Relaxed point defects in Sr2HfO4 (P42/ncm)

Each is one defect in a periodic cell, named by the atoms that it adds and removes. Nearby atoms may have rearranged, and its site needn't be the most stable one. Unless it was free, the lattice is the bulk crystal's, which may come from another functional.

F in place of one O atom (FHf16O63Sr32, charge -1), loosely relaxed in r2SCAN:
112
Lattice="11.6418 0 0 0 11.6418 0 0 0 12.5753" pbc="T T T"
Hf 5.826 2.911 0.03
O 7.286 4.362 0.014
Hf 2.916 5.82 0.002
Hf 8.736 5.82 0.03
O 4.373 7.275 0
Hf 5.821 8.733 0.024
Hf 8.737 11.635 0.006
O 4.351 1.484 0.096
O 1.468 4.356 0.051
O 10.191 7.264 0.102
O 7.275 10.183 0.1
O 4.378 4.372 0.333
O 10.19 4.372 0.342
O 4.366 10.177 0.345
O 10.21 10.203 0.28
Sr 2.839 8.66 1.848
Sr 0.074 0.052 1.877
Sr 5.91 0.083 1.861
Sr 2.804 2.804 1.85
Sr 8.67 2.832 1.862
Sr 0.092 5.914 1.859
Sr 5.902 5.897 1.859
Sr 8.658 8.653 1.879
O 2.616 0.201 2.041
O 0.209 2.612 2.046
O 0.272 8.537 2.046
O 8.555 0.253 2.067
O 6.103 2.664 2.069
O 2.666 6.085 2.05
O 8.457 6.076 2.068
O 6.077 8.453 2.063
O 3.1 3.103 4.22
O 8.954 3.208 4.217
O 5.569 5.545 4.206
O 11.388 5.58 4.227
O 3.209 8.938 4.201
O 5.57 11.381 4.216
O 9.019 8.999 4.267
O 11.511 11.383 4.326
Sr 5.74 2.988 4.422
Sr 11.55 2.962 4.443
Sr 2.995 5.733 4.417
Sr 8.809 5.735 4.425
Sr 5.742 8.806 4.421
Sr 11.592 8.826 4.443
Sr 2.921 11.533 4.438
Sr 8.85 11.566 4.455
O 7.259 1.459 5.951
O 1.468 7.254 5.97
O 7.286 7.271 5.951
O 10.145 1.446 6.135
O 4.348 1.446 6.224
O 1.412 1.461 6.178
O 1.459 4.359 6.225
O 7.278 4.377 6.239
Hf 5.827 5.818 6.242
O 4.388 7.263 6.207
O 1.452 10.125 6.181
Hf 5.813 0 6.251
Hf 2.906 2.902 6.279
Hf 8.73 2.905 6.268
Hf 0.009 5.828 6.269
O 10.201 7.281 6.321
Hf 2.916 8.721 6.253
Hf 8.735 8.731 6.322
O 7.275 10.19 6.29
Hf 11.625 11.635 6.403
O 4.37 4.358 6.526
O 10.188 4.365 6.573
O 4.375 10.173 6.56
O 10.166 10.204 6.705
Sr 5.855 2.866 8.142
Sr 2.891 5.852 8.146
Sr 8.624 5.864 8.138
Sr 5.848 8.621 8.135
Sr 3.038 0.084 8.188
Sr 8.557 0.105 8.152
Sr 0.132 3.064 8.183
Sr 0.17 8.641 8.162
O 6.009 0.276 8.31
O 2.761 2.777 8.346
O 8.389 2.754 8.312
O 0.303 5.913 8.33
O 6.02 6.025 8.318
O 2.798 8.395 8.304
O 8.397 8.425 8.332
F 10.797 0.895 8.545
O 5.595 3.143 10.55
O 3.181 5.549 10.54
O 8.965 5.606 10.54
O 11.276 8.803 10.533
O 5.63 8.981 10.538
O 8.801 11.321 10.537
O 11.4 3.279 10.55
O 3.373 11.461 10.566
Sr 11.485 11.503 10.628
Sr 3.018 2.974 10.733
Sr 8.814 3.002 10.693
Sr 5.755 5.737 10.727
Sr 11.553 5.805 10.721
Sr 8.75 8.762 10.696
Sr 3.012 8.857 10.677
Sr 5.84 11.57 10.712
O 1.448 1.446 12.23
O 7.274 1.45 12.303
O 1.464 7.276 12.262
O 7.276 7.272 12.285
O 10.161 1.475 12.502
O 1.462 10.179 12.453
Hf 2.92 0 12.553
Hf 11.639 2.906 12.559
Hf 11.639 8.727 12.559

F in place of one O atom (FHf16O63Sr32, charge +1), loosely relaxed in r2SCAN:
112
Lattice="11.6418 0 0 0 11.6418 0 0 0 12.5753" pbc="T T T"
Hf 2.909 -0.001 0.004
Hf 0 2.906 0.004
Hf 8.73 5.822 0.003
Hf 5.821 8.727 0.003
O 4.364 4.362 0.302
O 10.186 4.363 0.312
O 4.365 10.185 0.31
O 10.186 10.185 0.303
Sr 5.901 0.081 1.838
Sr 8.648 2.826 1.839
Sr 0.079 5.905 1.839
Sr 2.833 8.643 1.838
Sr 0.074 0.076 1.864
Sr 2.835 2.83 1.865
Sr 5.893 5.896 1.855
Sr 8.658 8.651 1.855
O 8.482 0.243 2.044
O 6.067 2.663 2.044
O 2.662 6.064 2.044
O 0.25 8.484 2.043
O 2.661 0.244 2.053
O 0.248 2.661 2.053
O 8.479 6.067 2.053
O 6.072 8.482 2.053
O 8.967 3.151 4.232
O 5.549 5.543 4.244
O 11.404 5.58 4.232
O 3.144 8.969 4.233
O 9.003 9.003 4.245
O 5.583 11.4 4.232
O 3.136 3.138 4.272
O 11.416 11.405 4.271
Sr 5.766 2.977 4.404
Sr 11.528 3.021 4.398
Sr 8.822 5.732 4.415
Sr 2.983 5.765 4.402
Sr 5.728 8.817 4.418
Sr 11.571 8.779 4.403
Sr 3.025 11.527 4.399
Sr 8.787 11.569 4.403
F 1.46 1.447 5.893
O 7.278 7.271 5.943
O 7.279 1.45 5.982
O 1.458 7.271 5.985
O 4.315 1.429 6.283
O 10.246 1.486 6.276
Hf 8.738 2.909 6.285
Hf 2.996 2.995 6.323
O 1.42 4.304 6.282
O 7.266 4.352 6.288
Hf 5.835 5.834 6.278
Hf 11.639 5.813 6.286
O 4.36 7.271 6.284
O 10.195 7.282 6.287
Hf 2.912 8.736 6.287
Hf 8.715 8.713 6.279
O 1.482 10.237 6.286
O 7.279 10.19 6.284
Hf 5.813 11.639 6.285
Hf 11.555 11.553 6.322
O 10.165 4.384 6.587
O 4.38 10.17 6.588
O 4.367 4.374 6.655
O 10.176 10.181 6.653
Sr 2.869 0.042 8.167
Sr 8.604 0.079 8.167
Sr 5.948 2.826 8.165
Sr 0.037 2.867 8.168
Sr 8.663 5.891 8.164
Sr 2.833 5.951 8.169
Sr 0.076 8.599 8.165
Sr 5.886 8.657 8.162
O 0.308 0.307 8.299
O 6.056 0.251 8.336
O 2.599 2.601 8.299
O 8.5 2.652 8.335
O 0.258 6.049 8.336
O 6.085 6.079 8.322
O 2.653 8.498 8.337
O 8.465 8.469 8.323
O 5.57 3.158 10.517
O 11.396 3.158 10.53
O 3.155 5.562 10.518
O 8.977 5.566 10.529
O 5.575 8.981 10.529
O 11.396 8.984 10.517
O 3.153 11.391 10.529
O 8.98 11.388 10.518
Sr 2.983 2.977 10.7
Sr 8.82 2.986 10.727
Sr 5.743 5.746 10.711
Sr 11.556 5.735 10.728
Sr 2.996 8.813 10.728
Sr 8.809 8.8 10.712
Sr 5.731 11.56 10.728
Sr 11.566 11.571 10.701
O 1.455 1.453 12.266
O 7.275 1.453 12.259
O 1.455 7.274 12.258
O 7.275 7.274 12.268
O 4.362 1.455 12.57
O 10.188 1.452 12.571
Hf 5.817 2.909 12.567
O 1.456 4.361 12.571
O 7.275 4.362 12.571
Hf 2.912 5.816 12.567
O 4.364 7.273 12.57
O 10.188 7.274 12.571
Hf 11.64 8.732 12.567
O 1.453 10.187 12.571
O 7.276 10.186 12.572
Hf 8.735 11.64 12.568

F in place of one O atom (FHf16O63Sr32, atomic moments summing to 0.3 μB), relaxed in r2SCAN:
112
Lattice="11.6418 0 0 0 11.6418 0 0 0 12.5753" pbc="T T T"
Hf 5.822 2.915 0.023
O 1.464 4.354 0.036
O 7.283 4.363 0.01
Hf 2.914 5.822 0.002
Hf 8.729 5.822 0.023
O 4.364 7.28 0.001
Hf 5.817 8.732 0.018
Hf 8.731 11.639 0.005
O 4.353 1.482 0.084
O 10.184 7.268 0.083
O 7.278 10.183 0.069
O 4.375 4.375 0.325
O 10.187 4.368 0.324
O 4.365 10.183 0.339
O 10.21 10.207 0.286
Sr 0.078 0.062 1.847
Sr 0.087 5.908 1.849
Sr 5.905 0.086 1.854
Sr 2.811 2.815 1.854
Sr 8.658 2.842 1.858
Sr 5.897 5.898 1.864
Sr 2.835 8.663 1.854
Sr 8.649 8.65 1.872
O 2.627 0.216 2.048
O 0.218 2.627 2.046
O 0.266 8.52 2.047
O 8.525 0.257 2.057
O 6.089 2.668 2.066
O 2.663 6.08 2.054
O 8.461 6.073 2.063
O 6.065 8.465 2.065
O 3.089 3.092 4.241
O 8.958 3.22 4.215
O 5.557 5.547 4.224
O 11.398 5.608 4.229
O 3.152 8.986 4.228
O 5.586 11.387 4.227
O 9.014 8.991 4.264
O 11.444 11.36 4.268
Sr 5.728 2.992 4.422
Sr 11.552 3.016 4.42
Sr 2.983 5.73 4.424
Sr 8.802 5.753 4.423
Sr 5.73 8.807 4.426
Sr 11.584 8.768 4.425
Sr 2.987 11.557 4.427
Sr 8.77 11.559 4.423
O 7.254 1.474 5.957
O 1.455 7.277 5.983
O 7.275 7.282 5.964
O 1.405 1.435 6.149
O 10.142 1.436 6.113
O 4.371 7.269 6.219
Hf 11.607 11.63 6.227
Hf 5.827 0.005 6.272
O 4.346 1.441 6.252
Hf 2.901 2.9 6.299
Hf 8.727 2.915 6.253
O 1.451 4.36 6.25
O 7.274 4.375 6.269
Hf 0.004 5.833 6.278
Hf 5.818 5.821 6.26
O 10.193 7.279 6.319
Hf 2.914 8.729 6.28
Hf 8.736 8.733 6.316
O 1.451 10.186 6.293
O 7.296 10.208 6.295
O 4.359 4.351 6.566
O 10.189 4.368 6.568
O 4.383 10.175 6.577
O 10.204 10.189 6.687
Sr 5.893 2.857 8.147
Sr 8.631 5.884 8.145
Sr 5.87 8.629 8.149
Sr 3.025 0.069 8.184
Sr 8.631 0.112 8.151
Sr 0.08 3.036 8.163
Sr 2.875 5.871 8.157
Sr 0.141 8.617 8.176
O 6.018 0.275 8.322
O 8.48 2.698 8.311
O 0.28 5.959 8.336
O 6.028 6.041 8.325
O 2.769 8.408 8.317
O 8.425 8.446 8.335
F 11.112 0.673 8.422
O 2.682 2.696 8.354
O 5.593 3.146 10.541
O 11.396 3.231 10.535
O 3.169 5.551 10.538
O 8.967 5.599 10.536
O 11.289 8.848 10.537
O 5.613 8.987 10.537
O 8.879 11.352 10.528
O 3.337 11.468 10.558
Sr 3.01 2.975 10.731
Sr 8.809 3.003 10.712
Sr 5.746 5.741 10.728
Sr 11.553 5.782 10.729
Sr 8.762 8.776 10.707
Sr 3.001 8.854 10.69
Sr 11.512 11.498 10.709
Sr 5.822 11.573 10.719
O 1.442 1.439 12.235
O 7.275 1.454 12.292
O 1.455 7.273 12.264
O 7.272 7.273 12.283
O 10.176 1.461 12.523
O 1.457 10.185 12.477
Hf 2.924 0.003 12.562
Hf 11.639 2.908 12.562
Hf 11.637 8.721 12.567
